Relaxed structures from a DFT study of gaseous ZrEt; name: ethylzirconium

They can include metastable forms and fragments. An ion may have rearranged or come apart. Learned potentials proposed many of the starting structures.

The neutral form of ZrEt (2 C, 5 H and 1 Zr atoms, doublet), relaxed in ωB97X-D3(BJ):
8
pbc="F F F"
Zr -0.766 -0.948 2.174
C 0.136 -0.209 -0.823
C -0.049 0.331 0.596
H -0.804 -0.589 -1.231
H 0.854 -1.033 -0.845
H 0.502 0.561 -1.51
H -0.768 1.168 0.625
H 0.896 0.72 1.013

The cation of ZrEt (2 C, 5 H and 1 Zr atoms, charge +1, triplet), relaxed in ωB97X-D3(BJ):
8
pbc="F F F"
Zr -0.085 1.29 1.612
C 0.6 -0.293 -0.244
C -0.844 0.132 0.005
H 1.354 0.19 0.464
H 0.981 0.008 -1.219
H 0.775 -1.356 -0.082
H -1.274 0.719 -0.809
H -1.508 -0.69 0.273

The anion of ZrEt (2 C, 5 H and 1 Zr atoms, charge -1, triplet), relaxed in ωB97X-D3(BJ):
8
pbc="F F F"
Zr -0.775 -1.072 2.232
C 0.128 -0.18 -0.827
C -0.04 0.331 0.61
H -0.821 -0.559 -1.225
H 0.837 -1.015 -0.87
H 0.489 0.582 -1.536
H -0.741 1.186 0.63
H 0.922 0.728 0.987
